Relaxed surfaces of BaBiO2Cl (Cmcm)

Miller indices refer to the conventional cell with roughly a = 5.9 Å, b = 12.9 Å, c = 5.7 Å. A slab's termination, or an adsorbate's site, needn't be the most stable one. Unless it was free, the lattice is the bulk crystal's, which may come from another functional.

A (010) slab (4 Ba, 4 Bi, 4 Cl and 8 O atoms), relaxed in r2SCAN:
20
Lattice="5.7129 0 0 0 5.9183 0 0 0 28.7756" pbc="T T F"
Cl 4.285 0 8.309
Ba 1.428 0 9.623
Bi 4.285 2.959 10.129
O 0.017 1.637 11.132
O 2.84 1.637 11.132
O 0.017 4.281 11.132
O 2.84 4.281 11.132
Bi 1.428 2.959 12.152
Ba 4.285 0 12.646
Cl 1.428 0 14.334
Cl 4.285 2.959 14.441
Ba 1.428 2.959 16.129
Bi 4.285 0 16.624
O 2.873 1.322 17.644
O 5.696 1.322 17.644
O 2.873 4.596 17.644
O 5.696 4.596 17.644
Bi 1.428 0 18.646
Ba 4.285 2.959 19.153
Cl 1.428 2.959 20.467

A (130) slab (6 Ba, 6 Bi, 6 Cl and 12 O atoms), relaxed in r2SCAN:
30
Lattice="5.7129 0 0 0 11.023 0 0 0 24.4958" pbc="T T F"
Bi 4.285 5.228 7.833
O 2.899 3.573 8.038
O 5.67 3.573 8.038
Cl 4.285 9.31 8.042
Ba 4.285 1.505 8.491
Ba 1.428 8.164 9.219
O 0.008 5.907 9.345
O 2.848 5.907 9.345
Bi 1.428 4.196 9.48
Cl 1.428 0.569 9.715
O 0.004 8.477 11.421
O 2.853 8.477 11.421
Cl 4.285 2.765 11.467
Bi 4.285 10.129 11.463
Ba 4.285 6.24 11.583
Ba 1.428 1.802 12.913
Cl 1.428 5.277 13.029
Bi 1.428 8.936 13.032
O 2.86 10.588 13.075
O 5.709 10.588 13.075
Cl 4.285 7.473 14.781
Bi 4.285 3.847 15.016
O 2.864 2.135 15.15
O 5.705 2.135 15.15
Ba 4.285 10.901 15.277
Ba 1.428 6.537 16.005
O 0.043 4.469 16.458
O 2.813 4.469 16.458
Cl 1.428 9.755 16.454
Bi 1.428 2.814 16.663
